Relaxed structures from a DFT study of Cl on Bi's site in free-standing monolayer BiOCl

They can include metastable forms and reference structures, such as a clean host or a free molecule. Learned potentials proposed many of the starting structures, and made any amorphous part.

A slab (Bi49Cl51O50, charge +2), relaxed in r2SCAN+rVV10:
150
Lattice="19.2536 0 0 0 19.2536 0 0 0 21" pbc="T T F"
Cl -0.001 3.872 7.736
Cl 3.743 15.483 7.83
Cl 15.511 15.484 7.83
Cl -0.001 0.032 7.924
Cl 3.826 3.82 7.896
Cl 15.427 3.821 7.896
Cl 3.889 7.731 7.932
Cl 15.364 7.732 7.932
Cl 0 7.758 7.921
Cl 0 11.514 7.949
Cl 3.859 11.549 7.948
Cl 15.394 11.55 7.949
Cl -0.001 15.436 7.919
Cl 7.692 3.789 7.97
Cl 11.561 3.789 7.97
Cl 7.72 7.683 7.958
Cl 11.533 7.684 7.958
Cl 7.709 11.595 7.97
Cl 11.545 11.595 7.97
Cl 7.692 15.452 7.972
Cl 11.563 15.452 7.972
Cl 3.749 19.169 7.972
Cl 7.677 19.235 7.985
Cl 11.577 19.236 7.985
Cl 15.505 19.169 7.972
Bi 2.1 17.116 9.089
Bi 17.154 17.116 9.089
Bi 1.846 2.149 9.17
Bi 17.407 2.149 9.169
Bi 9.627 1.923 9.325
Bi 5.774 5.774 9.321
Bi 9.627 5.77 9.307
Bi 13.48 5.774 9.321
Bi 1.941 5.869 9.305
Bi 17.312 5.869 9.306
Bi 1.942 9.619 9.313
Bi 5.793 9.619 9.315
Bi 9.627 9.631 9.325
Bi 13.46 9.619 9.315
Bi 17.311 9.619 9.313
Bi 9.626 13.483 9.329
Bi 9.627 17.318 9.337
Bi 5.742 1.916 9.351
Bi 13.511 1.916 9.351
Bi 1.917 13.377 9.358
Bi 17.337 13.377 9.358
Bi 5.784 13.467 9.364
Bi 13.469 13.467 9.364
Bi 5.822 17.354 9.364
Bi 13.432 17.354 9.364
O 0 2.272 10.338
O 1.989 3.934 10.51
O 17.264 3.934 10.51
O 0 5.81 10.529
O 1.902 15.364 10.531
O 17.352 15.364 10.532
O 9.627 0.001 10.625
O 3.734 1.832 10.58
O 15.52 1.833 10.58
O 7.681 1.902 10.6
O 11.573 1.902 10.6
O 5.741 3.805 10.575
O 9.627 3.827 10.605
O 13.512 3.806 10.574
O 7.694 5.739 10.587
O 11.559 5.74 10.587
O 3.87 5.823 10.566
O 15.383 5.823 10.566
O 1.944 7.716 10.593
O 5.814 7.7 10.577
O 9.627 7.677 10.575
O 13.439 7.7 10.577
O 17.309 7.716 10.593
O 0 9.599 10.583
O 3.885 9.63 10.586
O 7.722 9.633 10.604
O 11.531 9.633 10.604
O 15.368 9.63 10.586
O 1.93 11.511 10.616
O 17.323 11.511 10.616
O 5.797 11.561 10.597
O 9.627 11.58 10.595
O 13.456 11.562 10.597
O 0 13.397 10.623
O 3.835 13.448 10.584
O 15.419 13.448 10.584
O 7.689 13.503 10.604
O 11.565 13.503 10.604
O 5.75 15.438 10.59
O 9.627 15.415 10.621
O 13.504 15.439 10.59
O 7.698 17.349 10.617
O 11.556 17.349 10.617
O 3.751 17.375 10.557
O 15.503 17.375 10.557
O 0.002 17.297 10.687
O 5.749 19.247 10.669
O 13.504 19.248 10.669
O 1.256 0.016 10.821
O 18.002 0.017 10.824
Cl 0.002 18.684 11.381
Bi 0 3.789 11.848
Bi 7.694 3.857 11.841
Bi 11.559 3.856 11.841
Bi 7.739 0.009 11.894
Bi 11.514 0.009 11.894
Bi 3.781 3.844 11.858
Bi 15.472 3.843 11.858
Bi 0 7.659 11.855
Bi 3.88 7.692 11.866
Bi 7.708 7.696 11.859
Bi 11.545 7.696 11.859
Bi 15.373 7.692 11.866
Bi 0 11.433 11.895
Bi 3.885 11.533 11.864
Bi 7.714 11.543 11.882
Bi 11.539 11.543 11.881
Bi 15.368 11.533 11.864
Bi 3.778 15.445 11.873
Bi 7.687 15.39 11.874
Bi 11.565 15.39 11.874
Bi 15.474 15.445 11.872
Bi 3.924 0.047 11.966
Bi 15.329 0.047 11.967
Bi -0.001 15.209 12.003
Cl 9.627 1.914 13.249
Cl 1.93 2.084 13.178
Cl 17.322 2.085 13.179
Cl 9.627 5.727 13.21
Cl 1.973 5.8 13.195
Cl 5.784 5.77 13.21
Cl 13.469 5.771 13.21
Cl 17.281 5.8 13.195
Cl 1.931 9.612 13.231
Cl 5.813 9.634 13.227
Cl 9.627 9.631 13.231
Cl 13.441 9.635 13.228
Cl 17.323 9.612 13.231
Cl 1.887 13.479 13.248
Cl 5.771 13.491 13.221
Cl 9.627 13.514 13.229
Cl 13.484 13.492 13.221
Cl 17.368 13.479 13.249
Cl 1.947 17.12 13.247
Cl 17.309 17.122 13.245
Cl 5.665 17.383 13.235
Cl 13.59 17.384 13.236
Cl 5.64 1.812 13.263
Cl 13.614 1.812 13.264
Cl 9.627 17.341 13.251

A slab (Bi49Cl51O50, charge +2), relaxed in r2SCAN+rVV10:
150
Lattice="19.2536 0 0 0 19.2536 0 0 0 21" pbc="T T F"
Cl 0.134 3.837 7.806
Cl 3.812 15.44 7.754
Cl 15.421 19.117 7.804
Cl 3.832 3.814 7.898
Cl 7.691 3.833 7.941
Cl 11.533 3.859 7.928
Cl 15.367 3.891 7.903
Cl 0.017 7.73 7.923
Cl 3.867 7.722 7.927
Cl 7.692 7.704 7.946
Cl 11.539 7.718 7.934
Cl 15.397 7.723 7.928
Cl 0.013 11.539 7.942
Cl 3.847 11.546 7.935
Cl 11.552 11.561 7.946
Cl 15.423 11.562 7.942
Cl 0.072 15.433 7.919
Cl 7.706 15.404 7.935
Cl 11.534 15.384 7.927
Cl 15.442 15.418 7.899
Cl 3.818 19.181 7.918
Cl 7.714 19.24 7.942
Cl 11.525 19.236 7.923
Cl 19.25 0.004 7.96
Cl 7.689 11.564 7.95
Bi 2.185 17.069 8.992
Bi 1.865 2.115 9.174
Bi 17.138 17.39 9.173
Bi 5.773 1.929 9.317
Bi 9.628 1.928 9.297
Bi 13.471 1.941 9.299
Bi 17.354 1.901 9.283
Bi 1.925 5.841 9.294
Bi 5.773 5.773 9.317
Bi 9.63 5.778 9.29
Bi 13.48 5.773 9.282
Bi 17.313 5.782 9.299
Bi 1.935 9.61 9.302
Bi 5.778 9.613 9.306
Bi 9.624 9.63 9.31
Bi 13.475 9.625 9.29
Bi 17.326 9.626 9.297
Bi 1.907 13.387 9.319
Bi 5.805 13.45 9.335
Bi 9.641 13.476 9.306
Bi 13.48 13.482 9.317
Bi 17.325 13.482 9.317
Bi 5.867 17.348 9.319
Bi 9.644 17.319 9.301
Bi 13.412 17.329 9.294
O 0.005 2.084 10.409
O 17.171 19.249 10.409
O 15.388 1.952 10.544
O 1.958 3.879 10.51
O 13.459 3.859 10.541
O 17.302 3.866 10.544
O 0.005 5.77 10.541
O 15.396 5.796 10.541
O 1.93 15.405 10.483
O 3.849 17.324 10.483
O 15.375 17.296 10.509
O 13.485 19.249 10.54
O 9.647 0.004 10.573
O 3.817 1.858 10.558
O 7.706 1.918 10.576
O 11.564 1.932 10.56
O 5.763 3.82 10.561
O 9.621 3.854 10.569
O 3.857 5.795 10.563
O 7.693 5.764 10.573
O 11.549 5.784 10.558
O 1.932 7.704 10.579
O 5.784 7.696 10.574
O 9.619 7.701 10.569
O 13.471 7.706 10.558
O 17.322 7.691 10.56
O 3.863 9.626 10.584
O 7.702 9.632 10.585
O 11.553 9.635 10.569
O 15.401 9.633 10.569
O 19.25 9.607 10.573
O 1.922 11.529 10.59
O 17.337 11.548 10.577
O 5.777 11.557 10.585
O 9.623 11.552 10.585
O 13.49 11.561 10.573
O 0.008 13.445 10.603
O 3.839 13.476 10.557
O 7.696 13.477 10.585
O 11.559 13.47 10.574
O 15.434 13.49 10.561
O 5.778 15.414 10.556
O 9.627 15.391 10.584
O 13.46 15.397 10.563
O 17.396 15.436 10.559
O 7.724 17.331 10.59
O 11.551 17.322 10.579
O 5.808 19.247 10.603
O 0.033 17.502 10.656
O 1.751 19.221 10.655
Cl 0.401 18.853 11.287
Bi 11.611 0.013 11.84
Bi 15.503 0.027 11.823
Bi 19.227 3.749 11.824
Bi 3.801 3.822 11.839
Bi 15.421 3.832 11.83
Bi 7.714 3.864 11.825
Bi 11.564 3.86 11.832
Bi 19.242 7.642 11.839
Bi 7.708 7.697 11.849
Bi 11.556 7.698 11.83
Bi 15.393 7.69 11.832
Bi 3.872 11.534 11.85
Bi 11.556 11.547 11.849
Bi 15.39 11.54 11.825
Bi 3.822 15.432 11.803
Bi 7.72 15.383 11.85
Bi 15.432 15.454 11.839
Bi 4.005 0.042 11.921
Bi 7.797 0.007 11.86
Bi 3.861 7.68 11.856
Bi 7.717 11.537 11.863
Bi 19.247 11.457 11.859
Bi 19.212 15.249 11.922
Bi 11.574 15.394 11.856
Cl 1.953 1.976 13.135
Cl 17.288 1.966 13.106
Cl 17.278 17.298 13.135
Cl 5.686 1.824 13.246
Cl 9.626 1.924 13.207
Cl 13.474 1.941 13.188
Cl 1.947 5.77 13.18
Cl 5.766 5.77 13.199
Cl 9.612 5.773 13.197
Cl 13.468 5.789 13.188
Cl 17.314 5.783 13.188
Cl 1.923 9.63 13.211
Cl 5.774 9.644 13.212
Cl 9.622 9.633 13.211
Cl 13.484 9.643 13.197
Cl 17.331 9.629 13.207
Cl 1.884 13.539 13.205
Cl 5.762 13.489 13.197
Cl 9.61 13.478 13.212
Cl 13.486 13.486 13.199
Cl 17.43 13.564 13.245
Cl 2.02 17.233 13.191
Cl 9.624 17.328 13.211
Cl 13.487 17.305 13.18
Cl 5.712 17.369 13.205

A slab (Bi49Cl51O50), relaxed in r2SCAN+rVV10:
150
Lattice="19.2536 0 0 0 19.2536 0 0 0 21" pbc="T T F"
Cl 0.127 3.899 7.737
Cl 15.355 19.128 7.737
Cl 15.344 3.91 7.838
Cl 3.797 15.456 7.778
Cl 19.232 0.021 7.885
Cl 3.862 3.823 7.86
Cl 7.689 3.821 7.892
Cl 11.519 3.858 7.87
Cl 0.02 7.729 7.871
Cl 3.871 7.716 7.873
Cl 7.694 7.699 7.884
Cl 11.531 7.723 7.873
Cl 15.396 7.735 7.87
Cl 0.017 11.548 7.894
Cl 3.845 11.545 7.88
Cl 7.694 11.56 7.887
Cl 11.555 11.56 7.884
Cl 15.434 11.565 7.892
Cl 0.083 15.442 7.89
Cl 7.709 15.409 7.879
Cl 11.539 15.384 7.873
Cl 15.431 15.392 7.86
Cl 3.811 19.171 7.89
Cl 7.706 19.237 7.893
Cl 11.525 19.235 7.871
Bi 2.142 17.112 9.059
Bi 17.34 1.915 9.233
Bi 1.835 2.08 9.162
Bi 13.474 5.781 9.242
Bi 17.175 17.42 9.162
Bi 5.751 1.907 9.305
Bi 9.622 1.923 9.267
Bi 13.474 1.943 9.263
Bi 1.927 5.815 9.259
Bi 5.767 5.761 9.282
Bi 9.624 5.775 9.262
Bi 17.311 5.781 9.263
Bi 1.935 9.607 9.277
Bi 5.783 9.612 9.274
Bi 9.626 9.628 9.269
Bi 13.479 9.63 9.262
Bi 17.332 9.632 9.267
Bi 1.918 13.399 9.308
Bi 5.8 13.455 9.31
Bi 9.643 13.472 9.274
Bi 13.494 13.488 9.281
Bi 17.349 13.504 9.305
Bi 5.856 17.336 9.308
Bi 9.648 17.32 9.277
Bi 13.44 17.327 9.259
O 17.126 0.016 10.334
O 19.239 2.129 10.334
O 9.647 0.002 10.542
O 3.811 1.842 10.541
O 7.701 1.91 10.545
O 11.563 1.929 10.525
O 15.366 1.976 10.515
O 5.761 3.813 10.532
O 9.618 3.846 10.534
O 1.97 3.874 10.486
O 13.45 3.871 10.503
O 17.279 3.888 10.515
O 0.005 5.765 10.501
O 3.863 5.788 10.534
O 7.693 5.758 10.541
O 11.537 5.788 10.524
O 15.383 5.805 10.502
O 1.933 7.701 10.544
O 5.79 7.696 10.535
O 9.616 7.703 10.528
O 13.466 7.718 10.524
O 17.326 7.691 10.525
O -0.001 9.608 10.543
O 3.866 9.623 10.542
O 7.704 9.627 10.544
O 11.552 9.638 10.528
O 15.408 9.636 10.534
O 5.789 11.55 10.547
O 9.628 11.551 10.544
O 13.497 11.561 10.541
O 17.345 11.553 10.546
O 3.848 13.447 10.529
O 7.704 13.466 10.547
O 11.559 13.464 10.535
O 15.441 13.493 10.532
O 1.928 15.406 10.499
O 5.807 15.407 10.529
O 9.632 15.389 10.542
O 13.466 15.391 10.534
O 17.412 15.444 10.542
O 3.849 17.326 10.498
O 11.554 17.322 10.543
O 15.381 17.284 10.486
O 13.49 19.25 10.501
O 1.923 11.521 10.56
O 0.022 13.457 10.589
O 7.733 17.332 10.56
O 0.026 17.464 10.625
O 1.79 19.228 10.624
O 5.798 19.232 10.588
Cl 0.391 18.863 11.302
Bi 7.772 0.003 11.828
Bi 11.606 0.01 11.797
Bi 15.5 0.04 11.767
Bi 3.798 3.811 11.806
Bi 15.407 3.848 11.792
Bi 19.214 3.755 11.767
Bi 7.704 3.852 11.791
Bi 11.561 3.861 11.791
Bi 19.245 7.648 11.797
Bi 3.861 7.675 11.814
Bi 7.704 7.696 11.805
Bi 11.554 7.701 11.79
Bi 15.394 7.694 11.791
Bi 3.874 11.537 11.811
Bi 7.72 11.534 11.822
Bi 19.252 11.482 11.828
Bi 11.558 11.551 11.805
Bi 15.402 11.551 11.791
Bi 3.828 15.427 11.832
Bi 7.718 15.381 11.81
Bi 11.579 15.393 11.813
Bi 15.444 15.457 11.806
Bi 3.936 0.011 11.9
Bi 19.243 15.318 11.9
Cl 1.962 1.961 13.123
Cl 17.282 1.973 13.073
Cl 17.291 17.292 13.124
Cl 5.724 1.845 13.217
Cl 9.632 1.923 13.191
Cl 13.456 1.946 13.173
Cl 1.959 5.773 13.164
Cl 5.779 5.767 13.186
Cl 9.613 5.769 13.182
Cl 13.445 5.809 13.177
Cl 17.309 5.798 13.173
Cl 1.925 9.614 13.196
Cl 5.789 9.626 13.198
Cl 9.626 9.628 13.196
Cl 13.485 9.641 13.182
Cl 17.331 9.621 13.191
Cl 1.925 13.485 13.191
Cl 5.786 13.468 13.195
Cl 9.629 13.465 13.198
Cl 13.487 13.475 13.186
Cl 17.408 13.53 13.218
Cl 5.769 17.329 13.191
Cl 9.641 17.329 13.196
Cl 13.481 17.296 13.164
Cl 2.128 17.127 13.263

A slab (Bi49Cl51O50, net moment 2 μB), relaxed in r2SCAN+rVV10:
150
Lattice="19.2536 0 0 0 19.2536 0 0 0 21" pbc="T T F"
Cl 0.151 3.851 7.765
Cl 15.367 3.896 7.849
Cl 0.116 15.412 7.81
Cl 3.831 15.444 7.834
Cl 15.38 15.363 7.843
Cl 15.338 19.231 7.789
Cl 0.009 0.013 7.87
Cl 3.844 3.813 7.86
Cl 7.689 3.828 7.888
Cl 11.527 3.859 7.871
Cl 0.027 7.72 7.868
Cl 3.868 7.714 7.876
Cl 7.692 7.695 7.885
Cl 11.528 7.709 7.872
Cl 15.405 7.716 7.867
Cl 0.026 11.535 7.867
Cl 3.865 11.546 7.876
Cl 15.408 11.541 7.866
Cl 7.689 11.565 7.885
Cl 11.531 11.551 7.873
Cl 7.688 15.421 7.889
Cl 11.527 15.391 7.87
Cl 3.841 19.241 7.925
Cl 7.693 19.246 7.9
Cl 11.53 19.247 7.871
Bi 1.983 17.146 9.131
Bi 17.349 1.887 9.239
Bi 1.887 2.104 9.171
Bi 13.484 5.771 9.248
Bi 13.485 17.335 9.247
Bi 17.298 17.378 9.209
Bi 5.771 1.925 9.29
Bi 9.639 1.926 9.265
Bi 13.498 1.927 9.252
Bi 1.931 5.837 9.273
Bi 5.782 5.78 9.289
Bi 9.636 5.778 9.261
Bi 17.316 5.779 9.273
Bi 1.933 9.62 9.277
Bi 5.782 9.623 9.279
Bi 9.625 9.628 9.267
Bi 13.475 9.624 9.258
Bi 17.333 9.622 9.261
Bi 1.928 13.407 9.271
Bi 5.792 13.465 9.289
Bi 9.637 13.478 9.265
Bi 13.48 13.481 9.25
Bi 17.312 13.465 9.26
Bi 5.791 17.346 9.294
Bi 9.643 17.326 9.266
O 0.002 2.102 10.369
O 0.006 17.162 10.355
O 17.221 19.252 10.375
O 9.651 -0.001 10.535
O 3.829 1.873 10.548
O 7.714 1.915 10.546
O 11.566 1.926 10.524
O 15.398 1.953 10.511
O 5.773 3.83 10.536
O 9.626 3.85 10.533
O 1.973 3.883 10.498
O 13.47 3.864 10.51
O 17.303 3.881 10.518
O 0.01 5.774 10.513
O 3.864 5.801 10.538
O 7.699 5.764 10.543
O 11.546 5.782 10.524
O 15.397 5.8 10.507
O 1.933 7.713 10.548
O 5.794 7.7 10.542
O 9.619 7.699 10.53
O 13.468 7.711 10.525
O 17.33 7.694 10.524
O -0.001 9.622 10.534
O 3.866 9.627 10.543
O 7.706 9.629 10.548
O 11.543 9.63 10.525
O 15.405 9.627 10.52
O 1.932 11.538 10.546
O 13.474 11.546 10.526
O 5.789 11.555 10.542
O 9.619 11.558 10.534
O 17.331 11.554 10.521
O 0.008 13.468 10.513
O 3.861 13.46 10.536
O 7.696 13.491 10.543
O 11.55 13.473 10.524
O 15.404 13.46 10.506
O 1.966 15.377 10.485
O 5.767 15.419 10.538
O 9.626 15.401 10.538
O 13.474 15.389 10.513
O 17.318 15.377 10.501
O 7.715 17.334 10.549
O 11.564 17.324 10.527
O 15.399 17.299 10.498
O 3.825 17.369 10.534
O 13.5 19.251 10.505
O 5.803 -0.001 10.591
O 1.763 19.231 10.678
Cl 0.472 19.099 11.577
Bi 7.794 0.003 11.816
Bi 11.624 0.003 11.787
Bi 15.523 0.006 11.763
Bi 3.822 3.836 11.812
Bi 15.419 3.833 11.792
Bi 19.219 3.78 11.786
Bi 7.721 3.857 11.789
Bi 11.576 3.851 11.789
Bi 3.865 7.693 11.82
Bi 7.713 7.703 11.811
Bi 11.556 7.699 11.791
Bi 15.393 7.697 11.789
Bi 19.246 7.678 11.802
Bi 3.864 11.547 11.817
Bi 7.714 11.547 11.813
Bi 15.394 11.549 11.784
Bi 19.245 11.542 11.802
Bi 11.556 11.553 11.792
Bi 3.841 15.405 11.79
Bi 7.723 15.398 11.798
Bi 11.578 15.404 11.793
Bi 15.416 15.421 11.78
Bi 19.209 15.405 11.78
Bi 3.998 0.023 11.888
Cl 17.309 1.977 13.089
Cl 17.352 17.303 13.066
Cl 5.728 1.853 13.226
Cl 9.637 1.923 13.192
Cl 13.473 1.941 13.168
Cl 2.003 2.025 13.187
Cl 1.958 5.788 13.169
Cl 5.78 5.776 13.193
Cl 9.618 5.768 13.184
Cl 13.462 5.799 13.175
Cl 17.32 5.794 13.175
Cl 1.923 9.632 13.186
Cl 5.792 9.634 13.2
Cl 9.62 9.631 13.191
Cl 13.474 9.632 13.179
Cl 17.333 9.63 13.174
Cl 1.935 13.48 13.166
Cl 5.769 13.486 13.192
Cl 9.616 13.487 13.187
Cl 13.473 13.463 13.174
Cl 17.345 13.484 13.172
Cl 1.978 17.243 13.235
Cl 9.635 17.325 13.193
Cl 13.483 17.304 13.164
Cl 5.723 17.384 13.217

A slab (Bi49Cl51O50, charge -1, net moment 1 μB), relaxed in r2SCAN+rVV10:
150
Lattice="19.2536 0 0 0 19.2536 0 0 0 21" pbc="T T F"
Cl 0.142 3.914 7.668
Cl 15.3 19.221 7.696
Cl 0.002 0.013 7.819
Cl 3.868 3.823 7.812
Cl 7.686 3.823 7.824
Cl 11.516 3.86 7.793
Cl 15.346 3.913 7.763
Cl 0.022 7.728 7.797
Cl 3.869 7.711 7.801
Cl 7.695 7.694 7.805
Cl 11.527 7.715 7.789
Cl 15.4 7.73 7.788
Cl 0.022 11.547 7.811
Cl 3.856 11.543 7.802
Cl 7.701 11.558 7.806
Cl 11.541 11.554 7.796
Cl 15.415 11.552 7.802
Cl 0.126 15.424 7.778
Cl 3.83 15.446 7.814
Cl 7.699 15.425 7.817
Cl 11.536 15.392 7.801
Cl 15.387 15.365 7.789
Cl 7.687 19.244 7.842
Cl 11.524 19.246 7.803
Cl 3.831 19.225 7.889
Bi 9.623 1.922 9.211
Bi 13.49 1.93 9.187
Bi 17.341 1.904 9.173
Bi 1.848 2.062 9.158
Bi 1.93 5.81 9.206
Bi 5.77 5.765 9.228
Bi 9.623 5.774 9.2
Bi 13.474 5.779 9.179
Bi 17.315 5.78 9.199
Bi 1.932 9.62 9.216
Bi 5.784 9.622 9.212
Bi 9.625 9.628 9.198
Bi 13.477 9.632 9.195
Bi 17.336 9.632 9.202
Bi 1.943 13.425 9.242
Bi 5.785 13.475 9.242
Bi 9.635 13.478 9.205
Bi 13.488 13.488 9.199
Bi 17.333 13.487 9.232
Bi 1.964 17.181 9.162
Bi 9.639 17.329 9.215
Bi 13.492 17.336 9.191
Bi 17.309 17.394 9.186
Bi 5.742 1.904 9.262
Bi 5.786 17.333 9.269
O 17.158 0.02 10.283
O 19.235 2.168 10.264
O 13.499 0.002 10.44
O 13.455 3.876 10.439
O 0.005 5.77 10.441
O 15.384 5.812 10.435
O 0.004 17.174 10.355
O 9.648 0.001 10.483
O 3.822 1.86 10.529
O 7.707 1.911 10.496
O 11.562 1.929 10.462
O 15.377 1.977 10.451
O 5.769 3.828 10.485
O 9.621 3.848 10.471
O 1.982 3.882 10.451
O 17.273 3.899 10.456
O 3.867 5.802 10.479
O 7.697 5.762 10.481
O 11.538 5.787 10.456
O 1.93 7.71 10.481
O 5.795 7.703 10.475
O 9.618 7.7 10.459
O 13.464 7.718 10.456
O 17.328 7.696 10.456
O 3.865 9.624 10.471
O 7.711 9.624 10.476
O 11.544 9.632 10.456
O 15.407 9.632 10.457
O 19.25 9.622 10.475
O 1.925 11.53 10.492
O 5.802 11.545 10.481
O 13.478 11.549 10.466
O 9.627 11.553 10.465
O 17.335 11.559 10.471
O 3.867 13.427 10.475
O 0.016 13.481 10.49
O 7.708 13.474 10.484
O 11.551 13.471 10.464
O 15.407 13.466 10.46
O 1.972 15.379 10.484
O 5.808 15.408 10.48
O 9.631 15.4 10.474
O 13.473 15.388 10.462
O 17.327 15.382 10.484
O 7.724 17.339 10.501
O 11.564 17.326 10.471
O 15.395 17.291 10.453
O 3.835 17.356 10.534
O 5.788 19.243 10.563
O 1.791 0.005 10.665
Cl 0.488 19.079 11.632
Bi 11.615 0.005 11.725
Bi 15.516 0.026 11.693
Bi 15.403 3.849 11.725
Bi 19.204 3.781 11.707
Bi 7.708 3.85 11.735
Bi 11.566 3.854 11.721
Bi 3.861 7.69 11.748
Bi 7.707 7.701 11.74
Bi 11.551 7.702 11.721
Bi 15.393 7.699 11.718
Bi 19.247 7.678 11.731
Bi 7.717 11.543 11.748
Bi 11.555 11.554 11.727
Bi 15.398 11.554 11.727
Bi 7.716 15.393 11.741
Bi 11.575 15.405 11.733
Bi 15.418 15.427 11.738
Bi 7.772 -0.001 11.77
Bi 3.813 3.83 11.769
Bi 0 11.543 11.752
Bi 3.87 11.546 11.751
Bi 3.83 15.419 11.815
Bi 19.226 15.429 11.767
Bi 3.945 0.003 11.865
Cl 17.282 1.998 13.038
Cl 17.331 17.308 13.043
Cl 9.644 1.93 13.145
Cl 13.457 1.954 13.12
Cl 1.957 5.803 13.119
Cl 5.791 5.787 13.146
Cl 9.623 5.774 13.132
Cl 13.448 5.815 13.124
Cl 17.304 5.81 13.122
Cl 1.917 9.616 13.138
Cl 5.805 9.618 13.148
Cl 9.632 9.624 13.139
Cl 13.473 9.631 13.127
Cl 17.328 9.622 13.125
Cl 1.963 13.422 13.129
Cl 9.637 13.468 13.14
Cl 13.469 13.456 13.131
Cl 17.338 13.467 13.145
Cl 9.653 17.329 13.147
Cl 13.471 17.307 13.121
Cl 5.763 1.884 13.186
Cl 2.002 2.064 13.167
Cl 5.811 13.443 13.156
Cl 5.802 17.331 13.173
Cl 2.188 17.014 13.332

A slab (Bi49Cl51O50, charge -1, net moment 1 μB), relaxed in r2SCAN+rVV10:
150
Lattice="19.2536 0 0 0 19.2536 0 0 0 21" pbc="T T F"
Cl 3.955 0.001 7.314
Cl 19.248 3.965 7.316
Cl 19.232 15.294 7.333
Cl 15.28 19.241 7.326
Cl 7.719 -0.001 7.388
Cl 19.249 -0.001 7.357
Cl 3.889 3.9 7.379
Cl 7.715 3.865 7.382
Cl 11.544 3.861 7.374
Cl 15.348 3.894 7.381
Cl 3.855 7.721 7.384
Cl 7.713 7.717 7.375
Cl 11.551 7.72 7.375
Cl 15.397 7.719 7.391
Cl 19.241 7.72 7.396
Cl 3.85 11.54 7.376
Cl 7.719 11.548 7.376
Cl 11.562 11.559 7.376
Cl 15.399 11.567 7.401
Cl 19.235 11.555 7.401
Cl 3.887 15.351 7.381
Cl 7.723 15.397 7.382
Cl 11.565 15.401 7.394
Cl 15.369 15.377 7.403
Cl 11.552 19.245 7.393
Bi 1.881 1.885 8.821
Bi 5.742 1.917 8.789
Bi 9.609 1.924 8.786
Bi 13.478 1.949 8.757
Bi 17.384 1.875 8.81
Bi 17.347 5.74 8.796
Bi 1.922 5.754 8.788
Bi 5.764 5.769 8.784
Bi 9.618 5.781 8.78
Bi 13.475 5.788 8.771
Bi 1.919 9.621 8.793
Bi 5.776 9.627 8.782
Bi 9.624 9.631 8.777
Bi 13.48 9.627 8.788
Bi 17.338 9.626 8.796
Bi 1.945 13.488 8.769
Bi 5.774 13.488 8.777
Bi 9.62 13.483 8.784
Bi 13.466 13.469 8.779
Bi 17.344 13.51 8.796
Bi 5.737 17.347 8.791
Bi 9.615 17.34 8.79
Bi 13.493 17.338 8.779
Bi 1.867 17.392 8.81
Bi 17.366 17.377 8.86
O 2.05 0.01 9.927
O 0.004 2.057 9.926
O 5.756 0.004 10.046
O 13.484 0.011 10.028
O 17.175 0.006 9.953
O 7.698 1.925 10.049
O 11.551 1.931 10.04
O 15.367 1.971 10.049
O 5.793 3.865 10.044
O 9.622 3.854 10.038
O 13.455 3.874 10.036
O 0 5.759 10.045
O 3.861 5.8 10.044
O 7.708 5.792 10.048
O 11.541 5.79 10.044
O 15.386 5.79 10.047
O 5.787 7.715 10.05
O 9.626 7.711 10.043
O 13.472 7.714 10.049
O 3.846 9.631 10.04
O 7.708 9.63 10.042
O 11.553 9.635 10.046
O 5.787 11.544 10.049
O 1.922 11.555 10.048
O 9.633 11.553 10.045
O 0.006 13.497 10.044
O 3.865 13.452 10.033
O 7.711 13.472 10.049
O 5.797 15.392 10.04
O 9.624 15.409 10.048
O 19.245 17.193 9.957
O 7.695 17.333 10.05
O 11.555 17.331 10.05
O 9.621 0.003 10.051
O 3.856 1.964 10.058
O 1.963 3.866 10.058
O 17.289 3.854 10.068
O 1.921 7.703 10.052
O 17.327 7.696 10.052
O 15.406 9.631 10.053
O 19.248 9.628 10.058
O 13.473 11.551 10.054
O 17.328 11.564 10.059
O 11.548 13.477 10.052
O 15.384 13.478 10.067
O 1.966 15.374 10.051
O 13.473 15.388 10.061
O 17.291 15.414 10.102
O 3.856 17.295 10.059
O 15.403 17.3 10.098
Bi 15.407 0.065 11.239
Bi 3.703 0.001 11.313
Bi 7.654 0.006 11.309
Bi 11.547 0.007 11.308
Bi 0.015 3.726 11.302
Bi 3.837 3.838 11.336
Bi 7.687 3.849 11.309
Bi 11.545 3.854 11.301
Bi 15.389 3.877 11.309
Bi 0 7.663 11.314
Bi 3.845 7.695 11.312
Bi 7.699 7.706 11.306
Bi 11.55 7.703 11.31
Bi 15.409 7.697 11.315
Bi 15.412 11.54 11.324
Bi 0.004 11.56 11.316
Bi 3.852 11.56 11.302
Bi 7.698 11.555 11.312
Bi 11.548 11.555 11.307
Bi 0.076 15.449 11.261
Bi 3.853 15.425 11.334
Bi 7.687 15.41 11.306
Bi 11.536 15.419 11.32
Bi 15.349 15.354 11.301
Cl 9.634 1.928 12.703
Cl 2.014 2.012 12.679
Cl 5.813 1.956 12.711
Cl 13.435 1.95 12.711
Cl 1.951 5.815 12.712
Cl 5.809 5.812 12.717
Cl 9.632 5.791 12.71
Cl 13.455 5.799 12.715
Cl 17.296 5.814 12.715
Cl 1.919 9.635 12.707
Cl 5.791 9.633 12.712
Cl 9.636 9.633 12.714
Cl 13.476 9.635 12.718
Cl 17.321 9.633 12.714
Cl 1.946 13.449 12.713
Cl 5.809 13.447 12.716
Cl 9.635 13.476 12.715
Cl 13.464 13.47 12.729
Cl 2.02 17.239 12.677
Cl 5.809 17.299 12.711
Cl 9.637 17.33 12.708
Cl 13.449 17.322 12.727
Cl 17.297 2.009 12.793
Cl 17.312 13.45 12.755
Cl 17.621 18.696 13.389
Cl 17.516 16.629 13.686
